Relaxed surfaces of Ca5PtSi2 (I4/mcm)

Miller indices refer to the conventional cell with roughly a = 11.7 Å, c = 6.0 Å. A slab's termination, or an adsorbate's site, needn't be the most stable one. Unless it was free, the lattice is the bulk crystal's, which may come from another functional.

A (211) slab (30 Ca, 6 Pt and 12 Si atoms), relaxed in PBEsol with the first 18 atoms held:
48
Lattice="8.7187 0 0 -2.8689 11.5969 0 0 0 26.2914" pbc="T T F"
Ca 0.398 10.991 11.05
Ca 4.495 8.362 11.376
Ca 0.988 1.982 11.665
Ca 6.408 0.171 11.832
Ca 3.403 4.838 12.179
Pt -2.391 10.637 12.179
Si 0.494 5.197 12.54
Si 3.881 2.05 13.029
Ca 6.774 3.413 13.106
Ca -0.925 8.183 13.185
Si 1.969 9.547 13.262
Si 5.356 6.4 13.751
Pt 8.241 0.96 14.112
Ca 2.447 6.759 14.112
Ca -0.558 11.426 14.459
Ca 4.862 9.615 14.626
Ca 1.355 3.235 14.916
Ca 5.451 0.606 15.241
Ca 5.446 0.703 7.839
Ca 6.223 4.605 7.816
Ca 0.158 9.641 7.924
Ca 5.001 7.979 8.122
Pt -0.924 6.953 8.516
Si 2.545 1.013 8.6
Ca 1.112 4.081 8.816
Si 2.982 9.881 9.242
Ca 5.773 11.402 9.217
Si 3.881 5.636 9.42
Si 7.258 2.555 9.72
Ca 4.351 2.719 10.105
Pt -1.577 8.896 10.258
Ca 1.37 7.386 10.366
Ca 6.807 5.758 10.82
Ca -0.957 5.839 15.472
Ca 4.48 4.211 15.926
Pt 7.427 2.701 16.034
Ca 1.499 8.878 16.186
Si -1.408 9.042 16.571
Si 1.968 5.961 16.872
Si 2.868 1.716 17.049
Ca 0.076 0.195 17.074
Ca 4.738 7.516 17.475
Si 3.305 10.584 17.692
Pt 6.774 4.643 17.776
Ca 0.849 3.618 18.169
Ca 5.692 1.956 18.367
Ca -0.373 6.992 18.475
Ca 0.404 10.894 18.453

A (211) slab (30 Ca, 6 Pt and 12 Si atoms), relaxed in PBEsol with the first 18 atoms held:
48
Lattice="8.7187 0 0 -2.8689 11.5969 0 0 0 26.9418" pbc="T T F"
Ca 2.311 7.151 11.376
Ca 6.408 4.521 11.701
Ca 0.032 9.738 11.991
Ca 5.451 7.927 12.157
Ca 5.316 0.998 12.505
Pt -0.478 6.796 12.505
Si 2.406 1.356 12.866
Si 2.925 9.807 13.354
Ca 5.818 11.17 13.431
Ca 0.988 4.343 13.51
Si 3.881 5.706 13.588
Si 7.269 2.559 14.076
Ca 4.359 2.918 14.437
Pt -1.434 8.716 14.437
Ca 1.355 7.585 14.784
Ca 6.774 5.774 14.951
Ca 0.398 10.991 15.241
Ca 4.495 8.362 15.566
Ca 4.157 3.268 7.802
Ca 4.574 8.53 8.23
Ca 2.058 6.008 8.259
Ca 7.451 3.948 8.462
Pt 1.543 3.22 8.873
Si 1.607 8.851 9.009
Si 5.017 5.829 9.177
Ca 2.865 0.194 9.252
Ca -1.002 7.518 9.567
Si 5.743 1.938 9.81
Si -2.413 10.154 10.274
Ca 3.442 10.624 10.344
Pt 0.418 5.038 10.602
Ca 0.048 1.76 10.899
Ca 3.274 3.666 11.002
Ca 6.401 0.25 15.94
Ca 0.908 2.156 16.043
Pt -2.331 10.474 16.34
Ca 3.364 4.889 16.598
Si 0.501 5.358 16.668
Si 3.932 1.978 17.132
Ca -0.911 7.995 17.374
Ca 6.81 3.722 17.69
Si 1.789 9.684 17.765
Si 5.199 6.662 17.933
Pt 8.132 0.696 18.069
Ca -0.645 11.564 18.48
Ca 2.232 6.982 18.712
Ca 4.749 9.505 18.683
Ca 5.518 0.647 19.14

A (111) slab (50 Ca, 10 Pt and 20 Si atoms), relaxed in PBEsol with the first 28 atoms held:
80
Lattice="12.9888 0 0 -2.5676 12.7325 0 0 0 28.0399" pbc="T T F"
Ca 9.993 3.805 11.882
Ca 0.888 8.551 11.882
Si 8.126 9.295 11.955
Ca 2.172 1.387 12.237
Ca 4.28 3.963 12.237
Si 9.41 0.943 12.838
Si 3.579 9.688 12.838
Ca 8.709 6.668 13.44
Ca 10.817 9.243 13.44
Si 4.862 1.336 13.721
Ca 12.101 2.08 13.794
Ca 2.996 6.826 13.794
Ca -0.642 5.841 14.02
Pt 5.852 5.841 14.02
Pt -1.926 12.207 14.02
Ca 4.569 12.207 14.02
Ca 7.382 3.235 14.246
Ca 0.931 11.222 14.246
Si 1.632 3.98 14.319
Ca 6.099 8.804 14.6
Ca 8.207 11.38 14.6
Si 10.073 4.372 15.202
Si 0.348 8.36 15.202
Ca 2.215 1.353 15.803
Ca 4.322 3.928 15.803
Si 8.789 8.753 16.085
Ca 9.49 1.51 16.158
Ca 3.039 9.497 16.158
Ca 6.756 10.653 7.643
Ca 6.746 2.012 7.717
Ca 2.054 12.004 7.787
Ca 2.072 3.624 8.788
Si 4.737 12.166 8.811
Ca 1.551 0.095 9.21
Ca 5.418 4.857 9.217
Ca 9.933 1.468 9.397
Si 4.204 1.85 9.427
Ca 3.294 9.064 9.476
Pt 8.056 3.673 9.557
Pt 0.578 10.409 9.571
Si 7.601 9.006 9.688
Ca 8.861 6.347 9.775
Ca 10.733 9.25 9.943
Si -0.247 2.171 10.408
Si 3.05 6.163 10.428
Ca 6.857 1.778 11.18
Ca 5.932 11.065 11.215
Ca 2.194 11.982 11.182
Ca 0.585 4.835 11.334
Si 11.223 6.758 11.523
Ca 5.608 7.478 11.529
Ca 9.357 12.197 11.535
Pt -0.806 11.237 11.742
Pt 7.043 4.853 11.773
Pt 12.44 0.462 16.267
Pt 4.732 6.811 16.298
Ca 7.559 5.851 16.505
Ca -1.681 10.57 16.511
Si 5.693 11.29 16.517
Ca 5.909 0.48 16.706
Ca 10.984 6.983 16.825
Ca -0.363 3.537 16.86
Ca 1.733 6.066 16.858
Si 6.742 3.145 17.632
Si 0.877 11.885 17.612
Ca 6.182 8.798 18.097
Ca 8.055 11.701 18.265
Si 9.314 9.042 18.352
Pt 11.427 1.643 18.483
Pt 3.348 7.639 18.469
Si 2.291 3.465 18.612
Ca 9.551 3.848 18.643
Ca 0.633 8.984 18.564
Ca 1.076 0.458 18.823
Ca 4.943 5.221 18.83
Si -0.81 5.882 19.229
Ca 4.423 1.691 19.252
Ca -0.252 3.303 20.323
Ca 1.872 6.044 20.253
Ca 10.16 7.395 20.397

A (411) slab (50 Ca, 10 Pt and 20 Si atoms), relaxed in PBEsol:
80
Lattice="11.9465 0 0 1.4777 12.9045 0 0 0 26.5038" pbc="T T F"
Ca 9.595 0.029 6.961
Ca 1.389 3.832 7.628
Ca 3.363 9.192 7.647
Si 12.506 10.503 7.907
Ca 5.959 6.409 8.033
Pt 8.582 7.602 7.951
Ca 6.269 11.972 8.164
Si 3.383 1.703 8.329
Si 10.871 2.157 8.305
Ca 2.559 12.749 8.296
Ca 6.414 2.25 8.412
Ca 9.373 4.794 8.405
Ca 11.678 7.542 8.624
Si 2.872 6.515 8.663
Ca 9.461 10.187 8.675
Pt 6.428 9.152 8.905
Ca 4.068 3.99 9.937
Si 8.613 12.838 9.925
Pt 4.379 10.723 10.06
Ca 11.676 12.29 10.205
Si 6.87 4.591 10.324
Ca 8.479 7.318 10.631
Ca 1.708 9.52 10.573
Ca 0.695 2.324 10.718
Ca 9.127 2.502 10.797
Si 10.946 5.056 10.895
Ca 4.788 7.844 10.894
Ca 3.684 0.495 11.091
Ca 1.869 5.721 11.265
Si 10.6 9.663 11.37
Ca 7.225 10.485 11.39
Pt 2.47 12.245 11.456
Ca 6.095 2.279 12.484
Ca 11.688 7.264 12.614
Pt 10.894 0.834 12.709
Si 2.89 3.331 12.703
Ca 9.601 12.304 12.872
Ca 8.518 5.09 12.979
Ca 4.225 10.47 13.144
Si 2.538 7.951 13.201
Si 6.699 8.017 13.303
Ca 5.011 5.498 13.359
Ca 12.666 10.878 13.525
Ca 11.582 3.664 13.632
Pt 8.811 2.23 13.795
Si 6.346 12.637 13.801
Ca 9.495 8.705 13.889
Ca 1.664 0.785 14.02
Pt 6.767 3.724 15.048
Ca 2.011 5.484 15.114
Si 10.583 6.306 15.134
Ca 7.367 10.248 15.239
Ca 4.075 2.569 15.413
Ca 4.449 8.125 15.61
Si 10.237 10.913 15.609
Ca 10.579 0.562 15.706
Ca 7.064 0.74 15.786
Ca 7.528 6.448 15.931
Ca 12.705 8.65 15.873
Si 2.366 11.378 16.18
Ca 9.507 3.678 16.299
Pt 4.858 5.245 16.443
Si 0.624 3.13 16.579
Ca 5.168 11.978 16.567
Pt 2.809 6.817 17.599
Ca 11.722 5.781 17.829
Si 6.364 9.453 17.841
Ca 9.505 8.427 17.88
Ca 1.345 0.814 18.092
Ca 11.81 11.175 18.098
Si 8.834 0.907 18.199
Si 4.376 1.361 18.175
Ca 6.678 3.219 18.208
Ca 2.968 3.997 18.34
Ca 3.278 9.559 18.471
Si 8.677 5.465 18.597
Pt 12.601 8.367 18.553
Ca 5.873 6.776 18.857
Ca 7.848 12.137 18.876
Ca 10.11 3.034 19.543

A (101) slab (20 Ca, 4 Pt and 8 Si atoms), relaxed in PBEsol with the first 13 atoms held:
32
Lattice="8.7187 0 0 0.9563 8.6661 0 0 0 24.9963" pbc="T T F"
Pt 0.478 0.428 10.58
Ca 5.316 4.761 10.58
Ca 8.687 6.45 10.773
Si 2.406 4.601 11.063
Ca 6.408 1.249 11.432
Ca 3.267 7.417 12.314
Si 7.269 4.065 12.683
Ca 0.988 2.216 12.972
Ca 4.359 3.905 13.166
Pt 9.197 8.238 13.166
Ca 6.408 7.071 13.36
Si 3.881 1.03 13.649
Ca 0.988 5.375 14.018
Ca 3.279 3.272 7.379
Ca 7.202 5.321 7.774
Ca 7.315 0.32 8.187
Pt 1.42 1.314 8.248
Ca 3.389 7.423 8.498
Si 5.924 2.809 8.599
Si 1.541 5.211 8.721
Ca 8.669 3.14 9.904
Si 6.063 7.549 9.881
Ca 3.352 1.58 10.301
Ca 6.822 1.504 14.82
Si 3.82 5.838 15.451
Ca 2.252 8.611 15.521
Pt 8.257 7.277 15.579
Ca 6.819 4.734 15.796
Si 0.459 2.925 16.059
Ca 3.312 2.862 16.143
Ca 5.655 7.884 16.619
Ca 1.225 5.543 17.279

A (301) slab (40 Ca, 8 Pt and 16 Si atoms), relaxed in PBEsol with the first 24 atoms held:
64
Lattice="11.6343 0 0 5.8172 10.4345 0 0 0 27.5542" pbc="T T F"
Ca 6.809 9.056 11.615
Ca 2.472 1.844 11.995
Ca 5.817 3.596 11.977
Pt 11.634 3.596 11.977
Ca 14.107 5.347 11.959
Ca 12.626 8.57 12.339
Si 7.639 1.381 12.685
Si 15.63 8.207 12.879
Ca 10.643 1.019 13.225
Ca 9.162 4.242 13.605
Ca 5.817 5.993 13.587
Pt 11.634 5.993 13.587
Ca 9.162 7.744 13.569
Ca 4.826 0.532 13.949
Si 3.995 3.779 14.295
Si 1.822 0.17 14.489
Ca 12.626 3.416 14.835
Ca 14.107 6.639 15.215
Ca 5.817 8.39 15.197
Pt 11.634 8.39 15.197
Ca 14.107 10.141 15.178
Ca 6.809 2.93 15.559
Si 7.639 6.176 15.904
Si 9.812 2.567 16.099
Ca 10.553 0.882 7.395
Ca 6.197 3.202 7.742
Si 7.806 0.817 8.129
Ca 11.983 8.805 8.162
Ca 8.102 7.687 8.685
Ca 2.618 0.769 8.805
Pt 6.021 9.519 9.014
Ca 12.849 4.06 9.057
Si 7.568 5.004 9.424
Ca 4.831 6.41 9.614
Si 3.964 3.32 9.712
Si 13.356 6.941 9.726
Ca 15.037 9.591 10.218
Ca 5.894 0.952 10.279
Pt 11.736 1.48 10.268
Ca 9.118 2.7 10.269
Ca 10.608 6.228 10.733
Si 9.782 9.266 10.736
Si 7.681 6.024 11.494
Ca 10.618 5.729 16.426
Ca 3.415 2.074 16.728
Ca 9.105 9.013 16.674
Pt 5.852 0.249 16.829
Ca 11.684 0.438 16.887
Ca 4.87 5.331 17.105
Si 15.589 8.627 17.484
Ca 12.612 8.073 17.888
Si 13.454 5.115 18.067
Ca 8.326 0.902 18.339
Pt 5.835 2.548 18.333
Ca 8.158 4.659 18.451
Ca 11.647 2.955 18.681
Si 1.976 0.71 19.008
Si 9.821 7.286 18.964
Ca 6.865 7.967 19.063
Ca 10.449 10.229 19.576
Pt 5.678 5.015 19.68
Ca 15.228 6.893 19.802
Ca 3.411 3.276 19.881
Ca 11.709 5.934 20.449

A (321) slab (40 Ca, 8 Pt and 16 Si atoms), relaxed in PBEsol:
64
Lattice="8.7187 0 0 3.9373 15.9141 0 0 0 25.0652" pbc="T T F"
Ca 9.529 15.388 7.213
Ca 1.274 2.503 7.275
Si 3.518 4.737 7.713
Ca 7.005 12.948 7.915
Si 6.629 15.863 7.901
Ca 9.006 10.028 8.01
Pt 7.236 7.808 8.066
Ca 9.889 6.455 8.433
Ca 3.615 11.121 8.482
Ca 6.731 4.825 8.637
Si 7.34 1.634 8.735
Ca 4.45 2.071 8.749
Si 9.947 12.967 8.761
Ca 3.991 14.816 8.786
Ca 4.514 7.455 8.864
Pt 6.322 10.238 9.065
Si 10.833 9.085 10.102
Pt 5.371 12.594 10.353
Ca 3.339 4.354 10.497
Ca 0.952 1.748 10.658
Ca 7.736 7.834 10.724
Ca 7.153 14.984 10.731
Si 9.098 4.9 10.967
Ca 8.168 11.481 10.985
Ca 10.356 15.807 11.11
Ca 4.909 9.732 11.534
Ca 11.357 12.432 11.485
Ca 6.69 3.313 11.716
Si 5.299 6.269 11.698
Pt 4.402 14.825 11.81
Si 3.839 1.93 12
Ca 2.422 6.703 11.996
Ca 10.234 9.211 13.069
Si 8.817 13.984 13.065
Pt 8.254 1.089 13.255
Ca 5.966 12.601 13.349
Si 7.357 9.645 13.367
Ca 7.747 6.182 13.531
Ca 1.299 3.482 13.58
Ca 2.3 0.107 13.955
Ca 4.489 4.433 14.08
Si 3.558 11.014 14.099
Ca 5.503 0.93 14.334
Ca 4.92 8.08 14.341
Ca 11.704 14.166 14.407
Ca 9.317 11.56 14.568
Pt 7.285 3.32 14.712
Si 1.823 6.829 14.963
Pt 6.334 5.676 16
Ca 8.142 8.459 16.201
Ca 8.665 1.098 16.279
Si 2.709 2.947 16.304
Ca 8.206 13.843 16.316
Si 5.316 14.28 16.33
Ca 5.925 11.089 16.428
Ca 9.041 4.793 16.584
Ca 2.767 9.459 16.632
Pt 5.42 8.106 16.999
Ca 3.65 5.886 17.055
Si 6.027 0.052 17.165
Ca 5.651 2.966 17.15
Si 9.138 11.177 17.352
Ca 11.382 13.411 17.79
Ca 3.127 0.526 17.853

A (001) slab (40 Ca, 8 Pt and 16 Si atoms), relaxed in PBEsol with the first 28 atoms held:
64
Lattice="11.6343 0 0 0 11.6343 0 0 0 26.57" pbc="T T F"
Ca 9.162 0.991 11.841
Si 3.995 1.822 11.841
Ca 0.991 2.472 11.841
Ca 6.809 3.345 11.841
Si 9.812 3.995 11.841
Ca 3.345 4.826 11.841
Ca 8.29 6.809 11.841
Si 1.822 7.639 11.841
Ca 4.826 8.29 11.841
Ca 10.643 9.162 11.841
Si 7.639 9.812 11.841
Ca 2.472 10.643 11.841
Pt 0 0 13.285
Ca 5.817 0 13.285
Ca 0 5.817 13.285
Pt 5.817 5.817 13.285
Ca 2.472 0.991 14.729
Si 7.639 1.822 14.729
Ca 10.643 2.472 14.729
Ca 4.826 3.345 14.729
Si 1.822 3.995 14.729
Ca 8.29 4.826 14.729
Ca 3.345 6.809 14.729
Si 9.812 7.639 14.729
Ca 6.809 8.29 14.729
Ca 0.991 9.162 14.729
Si 3.995 9.812 14.729
Ca 9.162 10.643 14.729
Ca 5.817 0 7.009
Ca 0 5.817 7.009
Si 7.61 1.793 8.717
Si 1.793 4.024 8.717
Si 9.841 7.61 8.717
Si 4.024 9.841 8.717
Ca 2.38 0.959 8.986
Ca 10.676 2.38 8.986
Ca 4.858 3.437 8.986
Ca 8.197 4.858 8.986
Ca 3.437 6.776 8.986
Ca 6.776 8.197 8.986
Ca 0.959 9.254 8.986
Ca 9.254 10.676 8.986
Ca 5.817 0 10.184
Ca 0 5.817 10.184
Pt 0 0 10.509
Pt 5.817 5.817 10.509
Pt 0 0 15.999
Pt 5.817 5.817 15.999
Ca 5.817 0 16.546
Ca 0 5.817 16.546
Si 3.78 2.037 17.305
Si 9.597 3.78 17.305
Si 2.037 7.854 17.305
Si 7.854 9.597 17.305
Ca 9.185 0.802 17.687
Ca 0.802 2.45 17.687
Ca 6.619 3.368 17.687
Ca 3.368 5.016 17.687
Ca 8.267 6.619 17.687
Ca 5.016 8.267 17.687
Ca 10.833 9.185 17.687
Ca 2.45 10.833 17.687
Pt 0 0 18.69
Pt 5.817 5.817 18.69

A (110) slab (40 Ca, 8 Pt and 16 Si atoms), relaxed in PBEsol:
64
Lattice="8.7187 0 0 -3.8252 10.8982 0 0 0 31.4734" pbc="T T F"
Ca 3.272 2.931 7.5
Ca 0.665 10.692 7.5
Si 1.642 0.495 7.901
Si 6.121 2.23 7.901
Ca 0.046 2.957 9.098
Ca 3.891 10.666 9.098
Ca 5.677 4.91 9.213
Ca -1.74 8.712 9.213
Si 2.785 4.293 10.043
Si 1.152 9.329 10.043
Ca 0.439 6.274 10.635
Ca 3.498 7.349 10.635
Ca 2.301 0.914 10.683
Ca 5.462 1.81 10.683
Pt -2.391 6.811 11.459
Pt -0.478 1.362 11.643
Pt -1.417 4.079 11.562
Pt 5.355 9.543 11.562
Ca 4.516 4.654 12.642
Ca -0.578 8.969 12.642
Ca 1.325 3.58 12.684
Ca 2.612 10.043 12.684
Si 3.881 1.362 13.189
Si 1.969 6.811 13.183
Ca -0.958 5.798 14.05
Ca 4.895 7.825 14.05
Ca 0.978 0.341 14.067
Ca 6.785 2.384 14.067
Ca 3.399 2.73 15.737
Si 0.49 3.248 15.737
Si 5.346 4.944 15.737
Ca 2.45 5.453 15.737
Ca 1.487 8.17 15.737
Si -1.409 8.678 15.737
Si 3.447 10.375 15.737
Ca 0.538 10.893 15.737
Ca 0.978 0.341 17.406
Ca 6.785 2.384 17.406
Ca -0.958 5.798 17.424
Ca 4.895 7.825 17.424
Si 3.881 1.362 18.284
Si 1.969 6.811 18.291
Ca 1.325 3.58 18.79
Ca 4.516 4.654 18.832
Ca -0.578 8.969 18.832
Ca 2.612 10.043 18.79
Pt -0.478 1.362 19.83
Pt -1.417 4.079 19.912
Pt 5.355 9.543 19.912
Pt -2.391 6.811 20.015
Ca 2.301 0.914 20.791
Ca 5.462 1.81 20.791
Ca 0.439 6.274 20.838
Ca 3.498 7.349 20.838
Si 2.785 4.293 21.431
Si 1.152 9.329 21.431
Ca 5.677 4.91 22.261
Ca -1.74 8.712 22.261
Ca 0.046 2.957 22.375
Ca 3.891 10.666 22.375
Si 1.642 0.495 23.573
Si 6.121 2.23 23.573
Ca 3.272 2.931 23.973
Ca 0.665 10.692 23.973
